Relaxed structures: Pnma SrSnO3(010) on Pbam PbZrO3(001)

2 cells of SrSnO3(010) on 1 of PbZrO3(001), with [001] along [100]; the film is strained by +3.2% and +2.8% in the plane and −1.8% along its normal. The learned potential PET-MAD placed the film on the substrate, for up to three pairs of terminations. DFT then relaxed up to 6 Å on each side of the interface, with the rest of the substrate held and the rest of the film rigid, and the same atoms of each slab alone.

The interface (132 O, 24 Pb, 20 Sn, 20 Sr and 24 Zr atoms), relaxed in r2SCAN+rVV10:
220
Lattice="5.8805 0 0 0 11.8044 0 0 0 56" pbc="T T F"
Pb 0.816 1.592 6.58
Pb 3.758 4.315 6.579
Pb 1.85 7.668 6.922
O 4.185 7.847 6.884
O 1.24 9.854 6.883
Pb 4.792 10.034 6.916
O 4.606 2.264 7.046
O 1.671 3.641 7.046
O 0.28 0.316 8.473
O 3.228 5.578 8.478
O 0.258 6.092 8.715
O 3.192 11.617 8.711
Zr 4.489 7.271 8.849
Zr 1.544 10.436 8.848
Zr 4.364 1.495 8.984
Zr 1.427 4.406 8.983
O 2.529 8.52 8.989
O 5.467 9.186 8.988
O 2.973 2.888 9.49
O 0.034 3.013 9.488
O 4.12 7.146 10.913
O 1.182 10.557 10.912
O 4.71 1.018 10.992
Pb 1.242 1.542 10.971
Pb 4.179 4.365 10.971
O 1.774 4.884 10.993
Pb 1.685 7.46 10.981
Pb 4.629 10.252 10.983
O 0.182 2.816 12.755
O 3.122 3.086 12.755
O 2.759 8.718 12.755
O 5.699 8.989 12.755
Zr 4.36 1.469 13.02
Zr 1.42 4.433 13.02
Zr 4.46 7.371 13.02
Zr 1.52 10.335 13.02
O 2.94 0 13.2
O 0 5.902 13.2
O 0 0 13.407
O 2.94 5.902 13.407
Pb 1.189 1.45 15.065
O 4.562 1.858 15.065
O 1.622 4.045 15.065
Pb 4.129 4.452 15.065
Pb 1.752 7.352 15.065
O 4.259 7.76 15.065
O 1.319 9.947 15.065
Pb 4.692 10.354 15.065
O 0 0 16.723
O 2.94 5.902 16.723
O 2.94 0 16.93
O 0 5.902 16.93
Zr 4.36 1.469 17.11
Zr 1.42 4.433 17.11
Zr 4.46 7.371 17.11
Zr 1.52 10.335 17.11
O 0.182 2.816 17.376
O 3.122 3.086 17.376
O 2.759 8.718 17.376
O 5.699 8.989 17.376
O 4.705 1.11 19.162
Pb 1.231 1.52 19.162
Pb 4.172 4.382 19.162
O 1.764 4.792 19.162
O 4.116 7.013 19.162
Pb 1.709 7.422 19.162
Pb 4.649 10.284 19.162
O 1.176 10.694 19.162
O 0.182 2.816 20.948
O 3.122 3.086 20.948
O 2.759 8.718 20.948
O 5.699 8.989 20.948
Zr 4.36 1.469 21.213
Zr 1.42 4.433 21.213
Zr 4.46 7.371 21.213
Zr 1.52 10.335 21.213
O 2.94 0 21.393
O 0 5.902 21.393
O 0 0 21.6
O 2.94 5.902 21.6
Pb 1.189 1.45 23.258
O 4.562 1.858 23.258
O 1.622 4.045 23.258
Pb 4.129 4.452 23.258
Pb 1.752 7.352 23.258
O 4.259 7.76 23.258
O 1.319 9.947 23.258
Pb 4.692 10.354 23.258
O 0 0 24.916
O 2.94 5.902 24.916
O 2.947 11.793 25.09
Zr 4.341 1.473 25.298
Zr 1.439 4.412 25.302
O 0.025 5.936 25.276
Zr 4.439 7.407 25.313
Zr 1.525 10.339 25.299
O 3.114 3.087 25.517
O 2.715 8.679 25.521
O 0.174 2.824 25.569
O 5.708 8.976 25.59
O 4.646 1.161 27.349
Pb 1.21 1.539 27.349
Pb 1.599 7.358 27.258
Pb 4.22 4.468 27.385
O 1.804 4.747 27.363
O 4.036 7.037 27.364
O 1.254 10.658 27.358
Pb 4.735 10.326 27.494
O 0.054 8.743 29.102
O 0.275 2.71 29.184
Zr 4.4 1.476 29.42
Zr 1.443 4.485 29.426
O 5.655 5.682 29.379
Zr 4.402 7.363 29.417
Zr 1.486 10.377 29.435
O 3.177 3.167 29.45
O 5.643 11.573 29.525
O 3.005 8.953 29.561
O 2.773 0.17 29.73
O 2.773 6.038 29.822
O 4.748 1.607 31.445
Sr 1.431 1.597 31.464
O 1.117 4.224 31.454
Sr 4.376 4.524 31.451
O 4.787 7.443 31.452
Sr 1.488 7.512 31.469
O 1.121 10.122 31.456
Sr 4.419 10.395 31.464
O 2.806 0.121 33.094
O 2.803 6.026 33.115
O 3.067 3.083 33.184
O 3.078 8.977 33.18
Sn 4.395 1.475 33.426
Sn 1.466 4.404 33.434
Sn 4.409 7.368 33.432
Sn 1.476 10.307 33.43
O 5.735 11.659 33.62
O 5.735 5.749 33.656
O 0.132 2.802 33.765
O 0.135 8.711 33.765
Sr 1.44 1.311 35.407
O 3.97 1.533 35.405
Sr 4.433 4.267 35.398
O 1.899 4.555 35.407
Sr 1.444 7.208 35.407
O 3.972 7.446 35.407
Sr 4.438 10.171 35.395
O 1.899 10.467 35.403
O 0.168 2.78 37.09
O 5.709 5.734 37.091
O 0.168 8.682 37.09
O 5.709 11.636 37.091
Sn 4.408 1.473 37.379
Sn 1.466 4.424 37.379
Sn 4.408 7.375 37.379
Sn 1.466 10.326 37.379
O 2.77 0.163 37.67
O 3.104 3.114 37.666
O 2.77 6.065 37.67
O 3.104 9.016 37.666
O 4.835 1.371 39.364
Sr 1.495 1.644 39.363
O 1.04 4.319 39.364
Sr 4.379 4.592 39.364
O 4.835 7.273 39.364
Sr 1.495 7.546 39.363
O 1.04 10.221 39.364
Sr 4.379 10.494 39.364
O 2.77 0.163 41.06
O 3.103 3.114 41.061
O 2.77 6.065 41.06
O 3.103 9.016 41.061
Sn 4.408 1.473 41.348
Sn 1.466 4.423 41.349
Sn 4.408 7.375 41.348
Sn 1.466 10.326 41.349
O 0.166 2.781 41.639
O 5.707 5.731 41.634
O 0.166 8.684 41.639
O 5.707 11.633 41.634
Sr 1.442 1.305 43.333
O 3.98 1.577 43.332
Sr 4.434 4.252 43.333
O 1.895 4.53 43.333
Sr 1.442 7.207 43.333
O 3.98 7.479 43.332
Sr 4.434 10.154 43.333
O 1.895 10.432 43.333
O 0.168 2.78 45.029
O 5.709 5.734 45.029
O 0.168 8.682 45.029
O 5.709 11.636 45.029
Sn 4.397 1.462 45.307
Sn 1.479 4.413 45.307
Sn 4.397 7.365 45.307
Sn 1.479 10.316 45.307
O 2.758 0.172 45.606
O 3.117 3.122 45.601
O 2.758 6.074 45.606
O 3.117 9.024 45.601
O 4.783 1.408 47.282
O 1.093 4.352 47.281
O 4.783 7.31 47.282
O 1.093 10.254 47.281
Sr 1.466 1.573 47.384
Sr 4.41 4.524 47.382
Sr 1.466 7.475 47.384
Sr 4.41 10.426 47.382
O 2.906 0.043 49.059
O 2.973 2.995 49.059
O 2.906 5.945 49.059
O 2.973 8.897 49.059
Sn 4.444 1.502 49.245
Sn 1.433 4.452 49.245
Sn 4.444 7.404 49.245
Sn 1.433 10.354 49.245
O 0.051 2.915 49.405
O 5.826 5.867 49.397
O 0.051 8.817 49.405
O 5.826 11.769 49.397

The strained slab of Pnma SrSnO3(010) alone (60 O, 20 Sn and 20 Sr atoms), relaxed in r2SCAN+rVV10:
100
Lattice="5.8805 0 0 0 11.8044 0 0 0 32" pbc="T T F"
O 4.793 1.328 7.02
O 1.093 4.279 7.021
O 4.793 7.232 7.021
O 1.093 10.18 7.021
Sr 1.344 1.719 7.244
Sr 4.543 4.67 7.245
Sr 1.344 7.621 7.245
Sr 4.543 10.571 7.244
O 2.73 0.22 8.735
O 3.156 3.171 8.736
O 2.731 6.122 8.735
O 3.156 9.073 8.737
Sn 4.4 1.498 8.983
Sn 1.486 4.449 8.984
Sn 4.4 7.4 8.984
Sn 1.486 10.351 8.984
O 0.196 2.766 9.309
O 5.691 5.718 9.308
O 0.195 8.669 9.309
O 5.691 11.62 9.308
Sr 1.447 1.296 11.012
O 3.978 1.587 10.979
Sr 4.439 4.247 11.012
O 1.908 4.541 10.979
Sr 1.447 7.198 11.012
O 3.978 7.489 10.979
Sr 4.439 10.15 11.012
O 1.908 10.443 10.979
O 0.173 2.782 12.668
O 5.715 5.736 12.669
O 0.173 8.684 12.668
O 5.715 11.638 12.669
Sn 4.413 1.475 12.957
Sn 1.472 4.426 12.957
Sn 4.413 7.377 12.957
Sn 1.472 10.328 12.957
O 2.775 0.165 13.248
O 3.109 3.115 13.244
O 2.775 6.067 13.248
O 3.109 9.018 13.244
O 4.84 1.373 14.941
Sr 1.5 1.646 14.941
O 1.046 4.321 14.942
Sr 4.384 4.594 14.942
O 4.84 7.275 14.941
Sr 1.5 7.548 14.941
O 1.046 10.223 14.942
Sr 4.384 10.496 14.942
O 2.775 0.164 16.638
O 3.108 3.115 16.639
O 2.775 6.067 16.638
O 3.108 9.018 16.639
Sn 4.413 1.475 16.926
Sn 1.472 4.425 16.927
Sn 4.413 7.377 16.926
Sn 1.472 10.327 16.927
O 0.171 2.783 17.217
O 5.712 5.733 17.212
O 0.171 8.685 17.217
O 5.712 11.635 17.212
Sr 1.447 1.306 18.91
O 3.985 1.579 18.91
Sr 4.439 4.254 18.911
O 1.901 4.531 18.911
Sr 1.447 7.209 18.91
O 3.985 7.481 18.91
Sr 4.439 10.156 18.911
O 1.901 10.434 18.911
O 0.173 2.782 20.607
O 5.715 5.736 20.607
O 0.173 8.684 20.607
O 5.715 11.638 20.607
Sn 4.402 1.464 20.885
Sn 1.484 4.415 20.885
Sn 4.402 7.366 20.885
Sn 1.484 10.317 20.885
O 2.764 0.173 21.184
O 3.122 3.124 21.179
O 2.764 6.075 21.184
O 3.122 9.026 21.179
O 4.788 1.409 22.86
O 1.098 4.354 22.859
O 4.788 7.312 22.86
O 1.098 10.256 22.859
Sr 1.471 1.575 22.962
Sr 4.415 4.526 22.96
Sr 1.471 7.477 22.962
Sr 4.415 10.428 22.96
O 2.911 0.045 24.637
O 2.978 2.997 24.637
O 2.911 5.947 24.637
O 2.978 8.899 24.637
Sn 4.45 1.504 24.823
Sn 1.438 4.454 24.823
Sn 4.45 7.406 24.823
Sn 1.438 10.356 24.823
O 0.057 2.917 24.983
O 5.831 5.868 24.975
O 0.057 8.819 24.983
O 5.831 11.771 24.975

The interface (132 O, 24 Pb, 20 Sn, 20 Sr and 24 Zr atoms), relaxed in r2SCAN+rVV10:
220
Lattice="5.8805 0 0 0 11.8044 0 0 0 56" pbc="T T F"
Pb 1.123 1.361 6.686
Pb 4.069 4.543 6.694
Pb 1.805 7.257 6.702
Pb 4.75 10.448 6.701
O 4.814 0.945 6.825
O 1.878 4.953 6.826
O 3.997 6.843 6.827
O 1.06 10.867 6.826
O 0.334 2.697 8.506
O 3.272 3.201 8.505
O 2.614 8.608 8.506
O 5.556 9.095 8.501
Zr 4.384 1.483 8.791
Zr 1.443 4.419 8.792
Zr 4.435 7.383 8.791
Zr 1.496 10.324 8.791
O 5.875 5.896 8.859
O 2.944 11.802 8.862
O 2.935 5.903 9.33
O 5.878 11.8 9.331
Pb 1.174 1.439 10.866
O 4.551 1.85 10.854
O 1.608 4.05 10.854
Pb 4.113 4.468 10.867
Pb 1.763 7.347 10.868
O 4.275 7.749 10.854
O 1.337 9.956 10.854
Pb 4.701 10.369 10.868
O 0 0 12.518
O 2.94 5.902 12.518
O 2.94 0 12.725
O 0 5.902 12.725
Zr 4.36 1.469 12.906
Zr 1.42 4.433 12.906
Zr 4.46 7.371 12.906
Zr 1.52 10.335 12.906
O 0.182 2.816 13.171
O 3.122 3.086 13.171
O 2.759 8.718 13.171
O 5.699 8.989 13.171
O 4.705 1.11 14.957
Pb 1.231 1.52 14.957
Pb 4.172 4.382 14.957
O 1.764 4.792 14.957
O 4.116 7.013 14.957
Pb 1.709 7.422 14.957
Pb 4.649 10.284 14.957
O 1.176 10.694 14.957
O 0.182 2.816 16.743
O 3.122 3.086 16.743
O 2.759 8.718 16.743
O 5.699 8.989 16.743
Zr 4.36 1.469 17.008
Zr 1.42 4.433 17.008
Zr 4.46 7.371 17.008
Zr 1.52 10.335 17.008
O 2.94 0 17.189
O 0 5.902 17.189
O 0 0 17.396
O 2.94 5.902 17.396
Pb 1.189 1.45 19.053
O 4.562 1.858 19.053
O 1.622 4.045 19.053
Pb 4.129 4.452 19.053
Pb 1.752 7.352 19.053
O 4.259 7.76 19.053
O 1.319 9.947 19.053
Pb 4.692 10.354 19.053
O 0 0 20.711
O 2.94 5.902 20.711
O 2.94 0 20.918
O 0 5.902 20.918
Zr 4.36 1.469 21.099
Zr 1.42 4.433 21.099
Zr 4.46 7.371 21.099
Zr 1.52 10.335 21.099
O 0.182 2.816 21.364
O 3.122 3.086 21.364
O 2.759 8.718 21.364
O 5.699 8.989 21.364
O 4.705 1.11 23.15
Pb 1.231 1.52 23.15
Pb 4.172 4.382 23.15
O 1.764 4.792 23.15
O 4.116 7.013 23.15
Pb 1.709 7.422 23.15
Pb 4.649 10.284 23.15
O 1.176 10.694 23.15
O 0.195 2.806 24.931
O 5.68 8.987 24.928
O 3.136 3.105 24.96
O 2.748 8.729 24.992
Zr 4.366 1.463 25.196
Zr 1.423 4.433 25.194
Zr 4.468 7.349 25.202
Zr 1.499 10.355 25.201
O 0.015 5.907 25.339
O 2.889 0.043 25.383
O 5.825 11.774 25.549
O 2.91 5.932 25.6
O 4.571 1.81 27.249
Pb 1.771 7.342 27.192
Pb 4.67 10.322 27.203
Pb 1.227 1.509 27.28
O 1.573 4.043 27.25
O 4.347 7.721 27.252
O 1.216 10.012 27.255
Pb 4.1 4.376 27.359
O 2.779 6.041 28.977
O 2.66 0.247 29.095
Zr 4.342 1.472 29.304
Zr 1.423 4.386 29.326
Zr 4.445 7.411 29.316
Zr 1.496 10.308 29.304
O 5.631 11.594 29.26
O 3.234 3.232 29.376
O 5.722 5.726 29.409
O 3.054 8.988 29.441
O 0.236 2.698 29.566
O 0.088 8.739 29.698
O 4.093 1.263 31.342
O 1.778 4.566 31.341
O 4.047 7.123 31.339
Sr 1.498 7.361 31.347
Sr 4.398 10.353 31.316
O 1.736 10.548 31.349
Sr 1.483 1.421 31.394
Sr 4.365 4.484 31.359
O 5.725 3.061 32.999
O 5.722 8.959 32.993
O 0.119 0.121 33.139
O 0.143 6.031 33.103
Sn 4.401 1.426 33.328
Sn 1.441 4.395 33.322
Sn 4.406 7.324 33.314
Sn 1.44 10.299 33.321
O 2.771 2.772 33.494
O 2.774 8.68 33.47
O 3.068 5.725 33.653
O 3.053 11.645 33.658
Sr 1.475 1.297 35.291
O 4.813 1.607 35.302
Sr 4.367 4.238 35.303
O 1.02 4.457 35.299
Sr 1.478 7.202 35.281
O 4.809 7.5 35.293
Sr 4.368 10.14 35.29
O 1.023 10.34 35.299
O 2.752 2.761 36.984
O 3.09 5.71 36.983
O 2.752 8.664 36.984
O 3.09 11.612 36.983
Sn 4.389 1.451 37.272
Sn 1.45 4.403 37.272
Sn 4.389 7.353 37.272
Sn 1.45 10.305 37.272
O 0.146 0.141 37.559
O 5.693 3.093 37.563
O 0.146 6.043 37.559
O 5.693 8.995 37.563
O 3.963 1.346 39.257
Sr 1.421 1.619 39.257
O 1.877 4.301 39.257
Sr 4.418 4.574 39.257
O 3.963 7.248 39.257
Sr 1.421 7.522 39.257
O 1.877 10.203 39.257
Sr 4.418 10.476 39.257
O 0.145 0.141 40.954
O 5.692 3.092 40.953
O 0.145 6.043 40.954
O 5.692 8.995 40.953
Sn 4.389 1.451 41.242
Sn 1.45 4.403 41.241
Sn 4.389 7.353 41.242
Sn 1.45 10.305 41.241
O 2.749 2.759 41.528
O 3.088 5.711 41.532
O 2.749 8.661 41.528
O 3.088 11.613 41.532
Sr 1.476 1.279 43.227
O 4.818 1.557 43.226
Sr 4.365 4.234 43.226
O 1.022 4.507 43.226
Sr 1.476 7.182 43.227
O 4.818 7.459 43.226
Sr 4.365 10.136 43.226
O 1.022 10.409 43.226
O 2.752 2.761 44.922
O 3.09 5.71 44.922
O 2.752 8.664 44.922
O 3.09 11.612 44.922
Sn 4.401 1.441 45.2
Sn 1.439 4.392 45.2
Sn 4.401 7.343 45.2
Sn 1.439 10.294 45.2
O 0.159 0.149 45.494
O 5.681 3.101 45.499
O 0.159 6.052 45.494
O 5.681 9.003 45.499
O 4.016 1.379 47.174
O 1.825 4.337 47.175
O 4.016 7.282 47.174
O 1.825 10.239 47.175
Sr 1.452 1.552 47.276
Sr 4.388 4.503 47.277
Sr 1.452 7.454 47.276
Sr 4.388 10.405 47.277
O 0.015 0.023 48.952
O 5.829 2.972 48.952
O 0.015 5.925 48.952
O 5.829 8.875 48.952
Sn 4.356 1.479 49.138
Sn 1.487 4.432 49.138
Sn 4.356 7.382 49.138
Sn 1.487 10.334 49.138
O 2.868 2.894 49.29
O 2.974 5.845 49.298
O 2.868 8.796 49.29
O 2.974 11.747 49.298

The interface (132 O, 24 Pb, 20 Sn, 20 Sr and 24 Zr atoms), relaxed in r2SCAN+rVV10:
220
Lattice="5.8805 0 0 0 11.8044 0 0 0 56" pbc="T T F"
O 0.055 2.835 6.71
O 2.994 3.064 6.712
O 2.888 8.742 6.708
O 5.832 8.959 6.698
O 2.938 0.002 6.985
Zr 4.312 1.585 7.012
Zr 1.372 4.317 7.014
O 5.872 5.895 6.99
Zr 4.505 7.492 7.012
Zr 1.564 10.216 7.015
O 2.937 5.903 7.295
O 0.001 11.802 7.295
Pb 1.255 1.322 8.81
Pb 4.201 4.589 8.807
Pb 1.68 7.224 8.819
Pb 4.617 10.495 8.826
O 4.401 1.775 8.952
O 1.453 4.12 8.953
O 4.426 7.681 8.953
O 1.484 10.019 8.954
O 0.002 0 10.549
O 2.937 5.905 10.546
O 5.878 5.901 10.888
O 2.945 11.802 10.885
Zr 4.368 1.481 11.028
Zr 1.427 4.426 11.027
Zr 4.452 7.381 11.027
Zr 1.513 10.328 11.028
O 0.182 2.816 11.285
O 3.122 3.086 11.285
O 2.759 8.718 11.285
O 5.699 8.989 11.285
O 4.705 1.11 13.071
Pb 1.231 1.52 13.071
Pb 4.172 4.382 13.071
O 1.764 4.792 13.071
O 4.116 7.013 13.071
Pb 1.709 7.422 13.071
Pb 4.649 10.284 13.071
O 1.176 10.694 13.071
O 0.182 2.816 14.857
O 3.122 3.086 14.857
O 2.759 8.718 14.857
O 5.699 8.989 14.857
Zr 4.36 1.469 15.122
Zr 1.42 4.433 15.122
Zr 4.46 7.371 15.122
Zr 1.52 10.335 15.122
O 2.94 0 15.303
O 0 5.902 15.303
O 0 0 15.509
O 2.94 5.902 15.509
Pb 1.189 1.45 17.167
O 4.562 1.858 17.167
O 1.622 4.045 17.167
Pb 4.129 4.452 17.167
Pb 1.752 7.352 17.167
O 4.259 7.76 17.167
O 1.319 9.947 17.167
Pb 4.692 10.354 17.167
O 0 0 18.825
O 2.94 5.902 18.825
O 2.94 0 19.032
O 0 5.902 19.032
Zr 4.36 1.469 19.213
Zr 1.42 4.433 19.213
Zr 4.46 7.371 19.213
Zr 1.52 10.335 19.213
O 0.182 2.816 19.478
O 3.122 3.086 19.478
O 2.759 8.718 19.478
O 5.699 8.989 19.478
O 4.705 1.11 21.264
Pb 1.231 1.52 21.264
Pb 4.172 4.382 21.264
O 1.764 4.792 21.264
O 4.116 7.013 21.264
Pb 1.709 7.422 21.264
Pb 4.649 10.284 21.264
O 1.176 10.694 21.264
O 0.182 2.816 23.05
O 3.122 3.086 23.05
O 2.759 8.718 23.05
O 5.699 8.989 23.05
Zr 4.36 1.469 23.315
Zr 1.42 4.433 23.315
Zr 4.46 7.371 23.315
Zr 1.52 10.335 23.315
O 2.94 0 23.495
O 0 5.902 23.495
O 0 0 23.703
O 2.94 5.902 23.703
Pb 1.169 1.452 25.362
O 4.586 1.853 25.356
O 1.596 4.071 25.363
Pb 4.109 4.456 25.355
Pb 1.764 7.379 25.386
O 4.286 7.739 25.367
O 1.301 9.946 25.357
Pb 4.706 10.357 25.38
O 2.979 5.87 27.047
O 0.028 0.019 27.09
O 2.972 11.767 27.152
Zr 4.327 1.474 27.396
Zr 1.439 4.42 27.404
O 0.062 5.968 27.377
Zr 4.451 7.395 27.412
Zr 1.537 10.334 27.404
O 3.079 3.06 27.596
O 2.698 8.646 27.566
O 0.147 2.849 27.679
O 5.693 8.997 27.679
Pb 1.187 1.551 29.435
Pb 1.602 7.393 29.392
O 4.551 1.243 29.457
Pb 4.248 4.408 29.508
O 1.8 4.719 29.474
O 4.055 7.115 29.474
O 1.364 10.555 29.466
Pb 4.716 10.265 29.584
O 5.872 8.803 31.145
O 0.215 2.798 31.177
O 5.699 5.735 31.419
Sn 4.398 1.46 31.465
O 3.146 3.132 31.487
Sn 1.455 4.484 31.462
Sn 4.391 7.345 31.463
Sn 1.497 10.377 31.479
O 5.743 11.665 31.518
O 2.971 8.923 31.58
O 2.848 0.112 31.822
O 2.821 6.006 31.87
Sr 1.441 1.599 33.434
O 4.775 1.658 33.438
O 1.098 4.204 33.437
Sr 4.397 4.494 33.441
Sr 1.47 7.505 33.448
O 4.797 7.504 33.441
O 1.098 10.102 33.444
Sr 4.417 10.362 33.431
O 2.788 0.143 35.108
O 2.788 6.045 35.121
O 3.071 3.098 35.173
O 3.081 8.997 35.172
Sn 4.39 1.479 35.411
Sn 1.47 4.41 35.416
Sn 4.397 7.377 35.416
Sn 1.475 10.314 35.417
O 5.725 5.754 35.634
O 5.723 11.659 35.617
O 0.136 2.808 35.744
O 0.138 8.712 35.744
Sr 1.439 1.315 37.392
O 3.976 1.587 37.391
Sr 4.43 4.262 37.392
O 1.892 4.54 37.392
Sr 1.439 7.217 37.392
O 3.976 7.489 37.391
Sr 4.43 10.164 37.392
O 1.892 10.442 37.392
O 0.164 2.79 39.088
O 5.706 5.744 39.088
O 0.164 8.693 39.088
O 5.706 11.646 39.088
Sn 4.404 1.483 39.376
Sn 1.463 4.434 39.376
Sn 4.404 7.386 39.376
Sn 1.463 10.336 39.376
O 2.767 0.174 39.668
O 3.101 3.124 39.663
O 2.767 6.076 39.668
O 3.101 9.026 39.663
O 4.831 1.381 41.361
Sr 1.492 1.655 41.361
O 1.037 4.329 41.361
Sr 4.376 4.602 41.362
O 4.831 7.284 41.361
Sr 1.492 7.557 41.361
O 1.037 10.231 41.361
Sr 4.376 10.505 41.362
O 2.766 0.173 43.057
O 3.099 3.124 43.059
O 2.766 6.075 43.057
O 3.099 9.026 43.059
Sn 4.405 1.483 43.346
Sn 1.463 4.434 43.346
Sn 4.405 7.386 43.346
Sn 1.463 10.336 43.346
O 0.162 2.792 43.636
O 5.704 5.742 43.632
O 0.162 8.694 43.636
O 5.704 11.644 43.632
Sr 1.441 1.304 45.287
O 3.968 1.595 45.327
Sr 4.429 4.253 45.289
O 1.9 4.549 45.327
Sr 1.441 7.206 45.287
O 3.968 7.497 45.327
Sr 4.429 10.156 45.289
O 1.9 10.451 45.327
O 0.191 2.77 46.996
O 5.678 5.721 46.998
O 0.191 8.672 46.996
O 5.678 11.623 46.998
Sn 4.393 1.502 47.317
Sn 1.477 4.455 47.316
Sn 4.393 7.404 47.317
Sn 1.477 10.357 47.316
O 2.726 0.222 47.57
O 3.142 3.172 47.567
O 2.726 6.125 47.57
O 3.142 9.075 47.567
Sr 1.342 1.723 49.059
Sr 4.529 4.672 49.06
Sr 1.342 7.625 49.059
Sr 4.529 10.574 49.06
O 4.776 1.348 49.284
O 1.091 4.296 49.285
O 4.776 7.25 49.284
O 1.091 10.198 49.285

The strained slab of Pnma SrSnO3(010) alone (60 O, 20 Sn and 20 Sr atoms), relaxed in r2SCAN+rVV10:
100
Lattice="5.8805 0 0 0 11.8044 0 0 0 32" pbc="T T F"
O 0.055 2.932 7.021
O 5.827 5.884 7.03
O 0.055 8.834 7.021
O 5.827 11.786 7.03
Sn 4.449 1.52 7.184
Sn 1.432 4.47 7.184
Sn 4.449 7.422 7.184
Sn 1.432 10.372 7.184
O 2.904 0.065 7.371
O 2.978 3.016 7.37
O 2.904 5.967 7.371
O 2.978 8.918 7.37
Sr 1.472 1.587 9.049
Sr 1.472 7.49 9.049
O 4.785 1.435 9.142
O 1.096 4.376 9.142
Sr 4.409 4.537 9.051
O 4.785 7.337 9.142
O 1.096 10.278 9.142
Sr 4.409 10.44 9.051
O 2.772 0.177 10.816
O 3.107 3.129 10.82
O 2.772 6.079 10.816
O 3.107 9.031 10.82
Sn 4.397 1.48 11.12
Sn 1.482 4.431 11.12
Sn 4.397 7.382 11.12
Sn 1.482 10.334 11.12
O 0.16 2.806 11.39
O 5.718 5.756 11.386
O 0.16 8.708 11.39
O 5.718 11.658 11.386
Sr 1.444 1.324 13.091
O 3.982 1.597 13.091
Sr 4.436 4.271 13.092
O 1.897 4.549 13.091
Sr 1.444 7.226 13.091
O 3.982 7.499 13.091
Sr 4.436 10.174 13.092
O 1.897 10.451 13.091
O 0.17 2.8 14.787
O 5.711 5.753 14.787
O 0.17 8.702 14.787
O 5.711 11.656 14.787
Sn 4.41 1.493 15.075
Sn 1.468 4.443 15.076
Sn 4.41 7.395 15.075
Sn 1.468 10.346 15.076
O 2.772 0.183 15.367
O 3.106 3.133 15.363
O 2.772 6.085 15.367
O 3.106 9.036 15.363
O 4.837 1.391 17.061
Sr 1.497 1.664 17.06
O 1.042 4.338 17.061
Sr 4.381 4.612 17.061
O 4.837 7.293 17.061
Sr 1.497 7.566 17.06
O 1.042 10.24 17.061
Sr 4.381 10.514 17.061
O 2.772 0.182 18.757
O 3.104 3.133 18.758
O 2.772 6.084 18.757
O 3.104 9.035 18.758
Sn 4.41 1.493 19.045
Sn 1.468 4.443 19.046
Sn 4.41 7.395 19.045
Sn 1.468 10.345 19.046
O 0.167 2.801 19.336
O 5.709 5.751 19.331
O 0.167 8.703 19.336
O 5.709 11.653 19.331
Sr 1.446 1.313 20.987
O 3.973 1.605 21.027
Sr 4.434 4.263 20.988
O 1.906 4.558 21.026
Sr 1.446 7.215 20.987
O 3.973 7.507 21.027
Sr 4.434 10.165 20.988
O 1.906 10.46 21.026
O 0.196 2.779 22.696
O 5.683 5.73 22.698
O 0.196 8.682 22.696
O 5.683 11.632 22.698
Sn 4.398 1.511 23.016
Sn 1.482 4.464 23.015
Sn 4.398 7.413 23.016
Sn 1.482 10.366 23.015
O 2.732 0.232 23.269
O 3.147 3.182 23.266
O 2.732 6.134 23.269
O 3.147 9.084 23.266
Sr 1.348 1.732 24.758
Sr 4.534 4.681 24.759
Sr 1.348 7.635 24.758
Sr 4.534 10.583 24.759
O 4.781 1.357 24.984
O 1.097 4.305 24.984
O 4.781 7.26 24.984
O 1.097 10.207 24.984
